Relaxed surfaces of AuNa7Si4O12 (P1)

Miller indices refer to the conventional cell with roughly a = 6.1 Å, b = 6.1 Å, c = 9.6 Å, alpha = 90.0°, beta = 90.0°, gamma = 120.3°. A slab's termination, or an adsorbate's site, needn't be the most stable one. Unless it was free, the lattice is the bulk crystal's, which may come from another functional.

A (100) slab (2 Au, 14 Na, 24 O and 8 Si atoms), relaxed in r2SCAN with the first 17 atoms held:
48
Lattice="6.2444 0 0 -0.0123 9.5829 0 0 0 23.6771" pbc="T T F"
O 0.287 0.774 9.819
O 4.102 9.57 10.35
O 1.845 2.743 10.494
O 4.606 4.911 10.604
O 1.829 7.168 10.576
Na 4.091 2.227 10.947
Na 2.039 9.471 10.901
Na 2.239 4.889 10.988
Na 4.133 7.283 10.957
Na 1.096 2.294 12.689
Na 5.388 4.814 12.716
Na 1.114 7.334 12.774
O 1.862 0.19 13.032
Au 5.134 9.505 12.989
O 5.023 7.413 13.127
O 4.958 2.058 13.152
O 1.356 4.993 13.17
Na 4.127 2.165 7.522
Na 4.157 7.389 7.491
Na 2.127 4.672 7.591
O 4.878 0.107 7.735
Au 1.854 9.498 7.677
O 1.768 2.03 7.896
O 4.303 4.978 7.915
O 1.809 7.427 7.856
O 5.787 3.088 9.036
O 0.515 5.462 9.018
Si 5.269 4.679 9.155
Si 0.986 7.052 9.22
Si 5.246 9.431 9.248
Si 0.933 2.201 9.299
O 5.785 7.834 9.355
O 3.761 5.489 14.339
O 2.79 3.118 14.351
Si 2.271 4.707 14.455
Si 4.224 7.08 14.52
Si 4.188 2.235 14.593
O 2.779 7.878 14.617
Si 2.231 9.479 14.554
O 3.521 0.813 15.116
O 1.146 0.018 15.711
O 5.16 2.756 15.734
O 5.107 7.207 15.84
O 1.539 4.938 15.858
Na 1.141 2.389 16.002
Na 5.464 4.909 16.079
Na 1.132 7.223 16.12
Na 5.268 9.481 16.153
